Relaxed structures from a DFT study of H2O adsorbed on bare Au(111)

They can include metastable forms and reference structures, such as a clean host or a free molecule. Learned potentials proposed many of the starting structures, and made any amorphous part.

A slab (Au64H2O), relaxed in r2SCAN+rVV10 with the first 32 atoms held:
67
Lattice="11.5975 0 0 -5.7987 10.0437 0 0 0 24" pbc="T T F"
Au 0 1.674 5
Au 2.899 1.674 5
Au 5.799 1.674 5
Au 8.698 1.674 5
Au -1.45 4.185 5
Au 1.45 4.185 5
Au 4.349 4.185 5
Au 7.248 4.185 5
Au -2.899 6.696 5
Au 0 6.696 5
Au 2.899 6.696 5
Au 5.799 6.696 5
Au -4.349 9.207 5
Au -1.45 9.207 5
Au 1.45 9.207 5
Au 4.349 9.207 5
Au 1.45 0.837 7.367
Au 4.349 0.837 7.367
Au 7.248 0.837 7.367
Au 10.148 0.837 7.367
Au 0 3.348 7.367
Au 2.899 3.348 7.367
Au 5.799 3.348 7.367
Au 8.698 3.348 7.367
Au -1.45 5.859 7.367
Au 1.45 5.859 7.367
Au 4.349 5.859 7.367
Au 7.248 5.859 7.367
Au -2.899 8.37 7.367
Au 0 8.37 7.367
Au 2.899 8.37 7.367
Au 5.799 8.37 7.367
Au 2.842 0.033 9.715
Au 5.744 0.031 9.729
Au 8.639 0.031 9.726
Au 11.543 0.034 9.713
Au 1.393 2.543 9.719
Au 4.291 2.543 9.714
Au 7.192 2.544 9.715
Au 10.094 2.544 9.714
Au -0.056 5.053 9.715
Au 2.842 5.052 9.714
Au 5.741 5.054 9.719
Au 8.641 5.054 9.719
Au -1.508 7.564 9.717
Au 1.393 7.569 9.729
Au 4.293 7.564 9.715
Au 7.191 7.565 9.719
Au -0.083 1.72 12.105
Au 2.815 1.722 12.104
Au 5.712 1.734 12.098
Au 8.62 1.731 12.094
Au -1.532 4.23 12.106
Au 1.368 4.23 12.104
Au 4.265 4.231 12.107
Au 7.165 4.234 12.107
Au -2.986 6.74 12.105
Au -0.091 6.731 12.097
Au 2.826 6.733 12.098
Au 5.717 6.741 12.108
Au 1.351 9.248 12.102
Au 4.279 9.249 12.095
Au -4.433 9.254 12.107
Au -1.549 9.251 12.099
O 1.635 9.364 14.723
H 7.674 0.253 14.777
H 2.478 8.896 14.774

A slab (Au64H2O), relaxed in r2SCAN+rVV10 with the first 32 atoms held:
67
Lattice="11.5975 0 0 -5.7987 10.0437 0 0 0 24" pbc="T T F"
Au 0 1.674 5
Au 2.899 1.674 5
Au 5.799 1.674 5
Au 8.698 1.674 5
Au -1.45 4.185 5
Au 1.45 4.185 5
Au 4.349 4.185 5
Au 7.248 4.185 5
Au -2.899 6.696 5
Au 0 6.696 5
Au 2.899 6.696 5
Au 5.799 6.696 5
Au -4.349 9.207 5
Au -1.45 9.207 5
Au 1.45 9.207 5
Au 4.349 9.207 5
Au 1.45 0.837 7.367
Au 4.349 0.837 7.367
Au 7.248 0.837 7.367
Au 10.148 0.837 7.367
Au 0 3.348 7.367
Au 2.899 3.348 7.367
Au 5.799 3.348 7.367
Au 8.698 3.348 7.367
Au -1.45 5.859 7.367
Au 1.45 5.859 7.367
Au 4.349 5.859 7.367
Au 7.248 5.859 7.367
Au -2.899 8.37 7.367
Au 0 8.37 7.367
Au 2.899 8.37 7.367
Au 5.799 8.37 7.367
Au 2.841 0.033 9.715
Au 5.742 0.034 9.716
Au 8.645 0.033 9.713
Au 11.541 0.033 9.72
Au 1.393 2.541 9.713
Au 4.292 2.544 9.719
Au 7.192 2.543 9.719
Au 10.092 2.542 9.715
Au -0.056 5.059 9.728
Au 2.843 5.054 9.715
Au 5.741 5.055 9.719
Au 8.64 5.053 9.717
Au -1.504 7.564 9.729
Au 1.391 7.564 9.726
Au 4.295 7.567 9.713
Au 7.191 7.567 9.714
Au -0.082 1.72 12.105
Au 2.815 1.721 12.107
Au 5.715 1.724 12.105
Au 8.617 1.721 12.105
Au -1.539 4.222 12.097
Au 1.376 4.223 12.098
Au 4.267 4.232 12.108
Au 7.162 4.231 12.105
Au -2.999 6.742 12.099
Au -0.1 6.744 12.102
Au 2.83 6.74 12.095
Au 5.715 6.745 12.107
Au -4.434 9.255 12.104
Au -1.537 9.268 12.098
Au 1.373 9.265 12.093
Au 4.267 9.254 12.106
O 0.223 6.766 14.723
H 0.851 6.035 14.766
H 0.773 7.557 14.769

A slab (Au64H2O), relaxed in r2SCAN+rVV10 with the first 32 atoms held:
67
Lattice="11.5975 0 0 -5.7987 10.0437 0 0 0 24" pbc="T T F"
Au 0 1.674 5
Au 2.899 1.674 5
Au 5.799 1.674 5
Au 8.698 1.674 5
Au -1.45 4.185 5
Au 1.45 4.185 5
Au 4.349 4.185 5
Au 7.248 4.185 5
Au -2.899 6.696 5
Au 0 6.696 5
Au 2.899 6.696 5
Au 5.799 6.696 5
Au -4.349 9.207 5
Au -1.45 9.207 5
Au 1.45 9.207 5
Au 4.349 9.207 5
Au 1.45 0.837 7.367
Au 4.349 0.837 7.367
Au 7.248 0.837 7.367
Au 10.148 0.837 7.367
Au 0 3.348 7.367
Au 2.899 3.348 7.367
Au 5.799 3.348 7.367
Au 8.698 3.348 7.367
Au -1.45 5.859 7.367
Au 1.45 5.859 7.367
Au 4.349 5.859 7.367
Au 7.248 5.859 7.367
Au -2.899 8.37 7.367
Au 0 8.37 7.367
Au 2.899 8.37 7.367
Au 5.799 8.37 7.367
Au 2.843 0.034 9.715
Au 5.745 0.033 9.714
Au 8.641 0.033 9.719
Au 11.539 0.033 9.714
Au 1.392 2.544 9.719
Au 4.292 2.543 9.719
Au 7.193 2.542 9.715
Au 10.091 2.541 9.713
Au -0.056 5.054 9.715
Au 2.841 5.054 9.719
Au 5.741 5.053 9.717
Au 8.642 5.058 9.728
Au -1.508 7.564 9.726
Au 1.395 7.567 9.713
Au 4.291 7.566 9.714
Au 7.194 7.564 9.729
Au -0.084 1.72 12.107
Au 2.816 1.724 12.106
Au 5.717 1.72 12.106
Au 8.616 1.72 12.104
Au -1.523 4.222 12.097
Au 1.367 4.231 12.108
Au 4.262 4.23 12.105
Au 7.159 4.221 12.097
Au -3 6.741 12.101
Au -0.07 6.739 12.096
Au 2.816 6.744 12.107
Au 5.698 6.741 12.099
Au -4.437 9.268 12.098
Au -1.528 9.264 12.093
Au 1.367 9.253 12.105
Au 4.265 9.255 12.104
O -2.684 6.784 14.723
H -1.965 6.143 14.765
H -2.245 7.642 14.776

A slab (Au64H2O), relaxed in r2SCAN+rVV10 with the first 32 atoms held:
67
Lattice="11.5975 0 0 -5.7987 10.0437 0 0 0 24" pbc="T T F"
Au 0 1.674 5
Au 2.899 1.674 5
Au 5.799 1.674 5
Au 8.698 1.674 5
Au -1.45 4.185 5
Au 1.45 4.185 5
Au 4.349 4.185 5
Au 7.248 4.185 5
Au -2.899 6.696 5
Au 0 6.696 5
Au 2.899 6.696 5
Au 5.799 6.696 5
Au -4.349 9.207 5
Au -1.45 9.207 5
Au 1.45 9.207 5
Au 4.349 9.207 5
Au 1.45 0.837 7.367
Au 4.349 0.837 7.367
Au 7.248 0.837 7.367
Au 10.148 0.837 7.367
Au 0 3.348 7.367
Au 2.899 3.348 7.367
Au 5.799 3.348 7.367
Au 8.698 3.348 7.367
Au -1.45 5.859 7.367
Au 1.45 5.859 7.367
Au 4.349 5.859 7.367
Au 7.248 5.859 7.367
Au -2.899 8.37 7.367
Au 0 8.37 7.367
Au 2.899 8.37 7.367
Au 5.799 8.37 7.367
Au 2.842 0.035 9.714
Au 5.744 0.032 9.729
Au 8.638 0.031 9.728
Au 11.543 0.034 9.714
Au 1.393 2.544 9.719
Au 4.291 2.545 9.714
Au 7.192 2.546 9.717
Au 10.093 2.544 9.715
Au -0.055 5.052 9.713
Au 2.843 5.052 9.713
Au 5.742 5.056 9.719
Au 8.642 5.055 9.719
Au -1.507 7.565 9.715
Au 1.394 7.568 9.726
Au 4.294 7.566 9.715
Au 7.192 7.566 9.719
Au -0.08 1.722 12.104
Au 2.816 1.723 12.104
Au 5.71 1.737 12.099
Au 8.622 1.735 12.097
Au -1.53 4.233 12.106
Au 1.368 4.233 12.105
Au 4.266 4.233 12.107
Au 7.166 4.238 12.105
Au -2.984 6.744 12.107
Au -0.089 6.735 12.093
Au 2.827 6.735 12.096
Au 5.718 6.744 12.108
Au -4.431 9.256 12.107
Au -1.545 9.252 12.098
Au 1.364 9.271 12.102
Au 4.279 9.252 12.098
O 1.386 8.959 14.724
H 0.641 8.348 14.783
H 2.165 8.391 14.762

A slab (Au64H2O), relaxed in rev-vdW-DF2 with the first 32 atoms held:
67
Lattice="11.688 0 0 -5.844 10.1221 0 0 0 24.1872" pbc="T T F"
Au 0 1.687 5.039
Au 2.922 1.687 5.039
Au 5.844 1.687 5.039
Au 8.766 1.687 5.039
Au -1.461 4.218 5.039
Au 1.461 4.218 5.039
Au 4.383 4.218 5.039
Au 7.305 4.218 5.039
Au -2.922 6.748 5.039
Au 0 6.748 5.039
Au 2.922 6.748 5.039
Au 5.844 6.748 5.039
Au -4.383 9.279 5.039
Au -1.461 9.279 5.039
Au 1.461 9.279 5.039
Au 4.383 9.279 5.039
Au 1.461 0.844 7.424
Au 4.383 0.844 7.424
Au 7.304 0.844 7.424
Au 10.227 0.844 7.424
Au 0 3.374 7.424
Au 2.922 3.374 7.424
Au 5.844 3.374 7.424
Au 8.766 3.374 7.424
Au -1.461 5.905 7.424
Au 1.461 5.905 7.424
Au 4.383 5.905 7.424
Au 7.304 5.905 7.424
Au -2.922 8.435 7.424
Au 0 8.435 7.424
Au 2.922 8.435 7.424
Au 5.844 8.435 7.424
Au 2.865 0.034 9.789
Au 5.791 0.031 9.804
Au 8.706 0.03 9.804
Au 11.633 0.034 9.79
Au 1.405 2.563 9.795
Au 4.326 2.563 9.79
Au 7.249 2.565 9.793
Au 10.173 2.563 9.791
Au -0.055 5.091 9.79
Au 2.866 5.091 9.789
Au 5.788 5.094 9.794
Au 8.71 5.094 9.795
Au -1.518 7.623 9.79
Au 1.405 7.627 9.801
Au 4.328 7.624 9.791
Au 7.249 7.625 9.794
Au -0.079 1.734 12.196
Au 2.84 1.734 12.196
Au 5.758 1.747 12.19
Au 8.691 1.746 12.19
Au -1.54 4.264 12.197
Au 1.381 4.265 12.197
Au 4.301 4.264 12.198
Au 7.224 4.268 12.197
Au -3.005 6.795 12.199
Au -0.087 6.787 12.185
Au 2.85 6.787 12.188
Au 5.765 6.795 12.199
Au -4.464 9.327 12.198
Au -1.555 9.323 12.189
Au 1.381 9.338 12.2
Au 4.314 9.323 12.19
O 1.305 9.083 14.886
H 1.9 8.314 14.955
H 0.409 8.705 14.951

A slab (Au64H2O), relaxed in vdW-DF2 with the first 32 atoms held:
67
Lattice="12.3119 0 0 -6.1559 10.6624 0 0 0 25.4784" pbc="T T F"
Au 0 1.777 5.308
Au 3.078 1.777 5.308
Au 6.156 1.777 5.308
Au 9.234 1.777 5.308
Au -1.539 4.443 5.308
Au 1.539 4.443 5.308
Au 4.617 4.443 5.308
Au 7.694 4.443 5.308
Au -3.078 7.109 5.308
Au 0 7.109 5.308
Au 3.078 7.109 5.308
Au 6.156 7.109 5.308
Au -4.617 9.774 5.308
Au -1.539 9.774 5.308
Au 1.539 9.774 5.308
Au 4.617 9.774 5.308
Au 1.539 0.889 7.821
Au 4.617 0.889 7.821
Au 7.694 0.889 7.821
Au 10.773 0.889 7.821
Au 0 3.554 7.821
Au 3.078 3.554 7.821
Au 6.156 3.554 7.821
Au 9.234 3.554 7.821
Au -1.539 6.22 7.821
Au 1.539 6.22 7.821
Au 4.617 6.22 7.821
Au 7.694 6.22 7.821
Au -3.078 8.886 7.821
Au 0 8.886 7.821
Au 3.078 8.886 7.821
Au 6.156 8.886 7.821
Au 3.015 0.04 10.306
Au 6.093 0.04 10.321
Au 9.175 0.036 10.323
Au 12.256 0.039 10.307
Au 1.48 2.703 10.316
Au 4.553 2.705 10.306
Au 7.635 2.708 10.309
Au 10.719 2.704 10.308
Au -0.056 5.364 10.307
Au 3.02 5.365 10.306
Au 6.095 5.371 10.313
Au 9.175 5.37 10.314
Au -1.602 8.033 10.306
Au 1.481 8.034 10.324
Au 4.561 8.033 10.306
Au 7.634 8.034 10.313
Au 9.151 1.857 12.847
Au -0.103 7.157 12.847
Au 1.445 9.856 12.824
Au -0.088 1.835 12.867
Au 2.983 1.837 12.873
Au 6.051 1.86 12.854
Au -1.628 4.502 12.864
Au 1.45 4.504 12.869
Au 4.522 4.502 12.875
Au 7.6 4.511 12.866
Au -3.176 7.167 12.869
Au 3.002 7.156 12.856
Au 6.068 7.166 12.876
Au -4.709 9.836 12.874
Au -1.653 9.83 12.857
Au 4.545 9.826 12.855
O 1.426 9.68 15.69
H 2.042 8.941 15.82
H 0.546 9.298 15.84
